Relaxed structures: R3m BaTiO3(11-20) on P42/mnm Bi2MgO6(110)

3 cells of BaTiO3(11-20) on 1 of Bi2MgO6(110), with [2-201] along [1-10]; the film is strained by −0.5% and −1.5% in the plane and +0.8% along its normal. The learned potential PET-MAD placed the film on the substrate, for up to three pairs of terminations. DFT then relaxed up to 6 Å on each side of the interface, with the rest of the substrate held and the rest of the film rigid, and the same atoms of each slab alone.

The interface (21 Ba, 28 Bi, 14 Mg, 147 O and 21 Ti atoms), relaxed in r2SCAN+rVV10:
231
Lattice="6.825 0 0 0 9.7636 0 0 0 57.6" pbc="T T F"
O 3.411 0 6.961
O 3.395 3.241 7.066
O 3.41 6.523 7.062
O 1.311 4.885 8.132
O 5.515 4.88 8.138
Bi 3.416 1.639 8.245
O 5.57 1.603 8.226
Mg 3.411 4.882 8.243
Bi 3.414 8.125 8.244
O 1.259 8.166 8.245
O 5.568 8.167 8.24
O 1.261 1.596 8.25
Mg 0 0.001 8.519
Bi 0.006 3.227 8.495
Bi 6.824 6.538 8.492
O 3.42 9.762 9.644
O 3.411 3.244 9.699
O 3.414 6.515 9.697
O 6.821 0 10.497
O 6.822 3.287 10.521
O 6.823 6.475 10.52
O 2.086 1.603 11.799
O 4.739 1.604 11.8
Bi 3.412 3.255 11.793
O 2.055 4.881 11.819
O 4.766 4.881 11.82
Bi 3.41 6.508 11.792
O 2.085 8.159 11.801
O 4.739 8.157 11.803
Mg 3.412 9.762 11.761
Bi 0 1.624 11.862
Mg 6.822 4.881 11.861
Bi 0 8.14 11.862
O 0 3.273 13.125
O 0 6.491 13.125
O 0 0 13.165
O 3.413 0 13.877
O 3.413 3.273 13.916
O 3.413 6.491 13.916
Mg 0 0 15.227
O 1.311 1.609 15.227
Bi 3.413 1.628 15.227
O 5.514 1.609 15.227
Bi 0 3.253 15.227
O 1.35 4.882 15.227
Mg 3.413 4.882 15.227
O 5.475 4.882 15.227
Bi 0 6.51 15.227
Bi 3.413 8.135 15.227
O 1.311 8.155 15.227
O 5.514 8.155 15.227
O 3.413 3.273 16.538
O 3.413 6.491 16.538
O 3.413 0 16.577
O 0 0 17.289
O 0 3.273 17.329
O 0 6.491 17.329
Mg 3.413 0 18.64
Bi 0 1.628 18.64
O 2.102 1.609 18.64
O 4.723 1.609 18.64
Bi 3.413 3.253 18.64
Mg 0 4.882 18.64
O 2.062 4.882 18.64
O 4.763 4.882 18.64
Bi 3.413 6.51 18.64
Bi 0 8.135 18.64
O 2.102 8.155 18.64
O 4.723 8.155 18.64
O 0 0 19.989
O 0 3.273 19.95
O 0 6.491 19.95
O 3.413 0 20.702
O 3.413 3.273 20.741
O 3.413 6.491 20.741
Mg 0 0 22.052
O 1.311 1.609 22.052
Bi 3.413 1.628 22.052
O 5.514 1.609 22.052
Bi 0 3.253 22.052
O 1.35 4.882 22.052
Mg 3.413 4.882 22.052
O 5.475 4.882 22.052
Bi 0 6.51 22.052
Bi 3.413 8.135 22.052
O 1.311 8.155 22.052
O 5.514 8.155 22.052
O 3.413 0 23.402
O 3.413 3.273 23.363
O 3.413 6.491 23.363
O 0 0 24.114
O 0 3.273 24.154
O 0 6.491 24.154
Bi 6.822 1.645 25.434
Bi 6.821 8.12 25.435
O 4.723 8.155 25.448
Mg 3.416 0.001 25.5
O 2.093 1.598 25.459
O 4.728 1.614 25.465
Bi 3.401 3.245 25.486
O 2.061 4.884 25.461
O 4.76 4.865 25.468
Mg 6.824 4.881 25.505
Bi 3.419 6.503 25.458
O 2.094 8.147 25.501
O 6.799 -0.001 26.71
O 0.035 3.26 26.818
O 6.77 6.508 26.826
O 3.464 6.485 27.529
O 3.373 3.233 27.575
O 3.483 0.013 27.672
Mg 6.748 0.014 28.595
O 1.311 1.486 28.823
O 5.528 1.641 28.835
O 1.276 8.209 28.834
Bi 0.125 3.223 28.936
Mg 3.443 4.861 28.863
Bi 6.795 6.555 28.948
Bi 3.392 8.076 28.919
O 5.501 8.231 28.929
Bi 3.416 1.652 29.014
O 1.363 4.942 28.962
O 5.539 4.825 29.183
O 3.508 6.469 30.137
O 3.314 3.276 30.232
O 3.088 9.594 30.443
O 0.419 2.85 30.986
O 0.136 6.999 30.994
O 5.255 0.905 31.426
Ba 0.598 9.627 31.947
Ti 4.047 0.057 32.3
Ba 4.911 3.279 32.312
Ba 2.559 6.465 32.418
O 4.829 8.133 32.432
O 2.589 1.61 32.464
Ti 1.434 3.081 32.53
O 0.257 4.917 32.604
Ti 6.113 6.509 32.599
O 2.592 4.076 33.686
O 0.307 2.353 33.783
O 4.783 5.698 33.758
O 0.29 7.372 33.81
O 2.507 8.87 33.818
O 4.83 0.787 33.985
Ti 6.039 1.505 35.238
Ba 2.611 1.589 35.237
O 4.841 3.28 35.21
Ti 1.58 8.144 35.224
Ba 4.879 8.124 35.245
Ba 0.337 4.837 35.291
Ti 3.795 4.831 35.255
O 2.541 6.494 35.251
O 0.297 9.755 35.289
O 2.583 4.022 36.641
O 4.832 5.65 36.611
O 2.591 8.915 36.645
O 4.864 0.79 36.708
O 0.31 2.422 36.654
O 0.272 7.257 36.691
Ba 0.321 0.004 38.079
Ti 3.746 0.06 38.078
O 2.603 1.559 38.082
Ti 1.471 3.315 38.078
Ba 4.871 3.258 38.079
O 0.328 4.813 38.082
Ba 2.596 6.513 38.079
Ti 6.021 6.569 38.078
O 4.878 8.068 38.082
O 4.839 0.758 39.495
O 0.29 2.382 39.52
O 2.564 4.013 39.495
O 4.84 5.637 39.52
O 0.289 7.267 39.495
O 2.565 8.891 39.52
Ba 2.596 1.631 40.928
Ti 6.021 1.688 40.927
O 4.878 3.186 40.931
Ba 0.321 4.886 40.928
Ti 3.746 4.942 40.927
O 2.603 6.441 40.931
Ba 4.871 8.14 40.928
Ti 1.471 8.197 40.927
O 0.328 9.695 40.931
O 0.289 2.385 42.344
O 4.839 5.64 42.344
O 2.564 8.894 42.344
O 4.84 0.755 42.369
O 2.565 4.009 42.369
O 0.29 7.264 42.369
Ba 0.321 0.004 43.777
Ti 3.746 0.06 43.775
O 2.603 1.559 43.779
Ti 1.471 3.315 43.775
Ba 4.871 3.258 43.777
O 0.328 4.813 43.779
Ba 2.596 6.513 43.777
Ti 6.021 6.569 43.775
O 4.878 8.068 43.779
O 4.839 0.758 45.193
O 0.29 2.382 45.218
O 2.564 4.013 45.193
O 4.84 5.637 45.218
O 0.289 7.267 45.193
O 2.565 8.891 45.218
Ba 2.591 1.631 46.589
Ti 6.038 1.719 46.642
O 4.866 3.186 46.638
Ba 0.316 4.886 46.589
Ti 3.763 4.973 46.642
O 2.591 6.441 46.638
Ba 4.866 8.14 46.589
Ti 1.488 8.228 46.642
O 0.317 9.695 46.638
O 4.825 0.746 47.97
O 2.55 4 47.97
O 0.275 7.255 47.97
O 0.216 2.324 48.104
O 4.766 5.579 48.104
O 2.491 8.833 48.104
Ti 3.886 0.119 49.378
Ti 1.611 3.374 49.378
Ti 6.161 6.629 49.378
O 2.482 1.508 49.468
O 0.207 4.762 49.468
O 4.757 8.017 49.468
Ba 4.865 3.231 49.61
Ba 2.59 6.486 49.61
Ba 0.315 9.74 49.61
O 4.881 0.784 50.646
O 2.606 4.039 50.646
O 0.331 7.293 50.646

The strained slab of R3m BaTiO3(11-20) alone (21 Ba, 63 O and 21 Ti atoms), relaxed in r2SCAN+rVV10:
105
Lattice="6.825 0 0 0 9.7636 0 0 0 33.6" pbc="T T F"
O 4.872 0.771 7.094
O 2.596 4.026 7.094
O 0.322 7.281 7.095
Ba 4.846 3.205 8.141
Ba 2.572 6.46 8.141
Ba 0.297 9.714 8.141
Ti 3.875 0.089 8.345
O 2.463 1.491 8.267
Ti 1.6 3.344 8.345
O 0.188 4.745 8.267
Ti 6.15 6.598 8.345
O 4.738 8 8.267
O 0.194 2.302 9.625
O 4.744 5.556 9.625
O 2.469 8.811 9.625
O 4.8 0.72 9.764
O 2.525 3.975 9.764
O 0.251 7.229 9.764
Ba 2.57 1.603 11.13
Ti 6.024 1.691 11.092
O 4.841 3.162 11.091
Ba 0.295 4.857 11.13
Ti 3.749 4.945 11.092
O 2.566 6.417 11.091
Ba 4.845 8.112 11.13
Ti 1.474 8.2 11.092
O 0.291 9.671 11.091
O 0.284 2.37 12.488
O 4.834 5.625 12.488
O 2.559 8.879 12.488
O 4.824 0.732 12.561
O 2.549 3.986 12.561
O 0.274 7.241 12.561
Ti 3.731 0.048 13.946
Ba 4.856 3.246 13.948
Ti 1.456 3.303 13.946
Ba 2.581 6.501 13.948
Ti 6.006 6.557 13.946
Ba 0.306 9.755 13.948
O 2.588 1.546 13.95
O 0.313 4.801 13.95
O 4.863 8.056 13.95
O 4.824 0.746 15.364
O 0.275 2.37 15.389
O 2.549 4 15.364
O 4.825 5.624 15.389
O 0.274 7.255 15.364
O 2.55 8.879 15.389
Ba 2.581 1.619 16.797
Ti 6.006 1.675 16.795
O 4.863 3.174 16.799
Ba 0.306 4.873 16.797
Ti 3.731 4.93 16.795
O 2.588 6.428 16.799
Ba 4.856 8.128 16.797
Ti 1.456 8.184 16.795
O 0.313 9.683 16.799
O 4.825 0.743 18.238
O 0.274 2.373 18.213
O 2.55 3.997 18.238
O 4.824 5.628 18.213
O 0.275 7.252 18.238
O 2.549 8.882 18.213
Ti 3.731 0.048 19.644
O 2.588 1.546 19.648
Ba 4.856 3.246 19.646
Ti 1.456 3.303 19.644
O 0.313 4.801 19.648
Ba 2.581 6.501 19.646
Ti 6.006 6.557 19.644
O 4.863 8.056 19.648
Ba 0.306 9.755 19.646
O 4.824 0.746 21.062
O 0.275 2.37 21.086
O 2.549 4 21.062
O 4.825 5.624 21.086
O 0.274 7.255 21.062
O 2.55 8.879 21.086
Ba 2.576 1.619 22.457
Ti 6.023 1.706 22.511
O 4.851 3.174 22.507
Ba 0.301 4.874 22.457
Ti 3.748 4.961 22.511
O 2.576 6.429 22.507
Ba 4.851 8.128 22.457
Ti 1.473 8.215 22.511
O 0.301 9.683 22.507
O 4.81 0.733 23.839
O 2.535 3.988 23.839
O 0.26 7.242 23.839
O 0.201 2.312 23.973
O 4.751 5.567 23.973
O 2.476 8.821 23.973
Ti 3.871 0.107 25.247
Ti 1.596 3.362 25.247
Ti 6.146 6.616 25.247
O 2.467 1.495 25.336
O 0.192 4.75 25.336
O 4.742 8.005 25.336
Ba 4.85 3.219 25.479
Ba 2.575 6.473 25.479
Ba 0.3 9.728 25.479
O 4.866 0.772 26.515
O 2.591 4.026 26.515
O 0.316 7.281 26.515
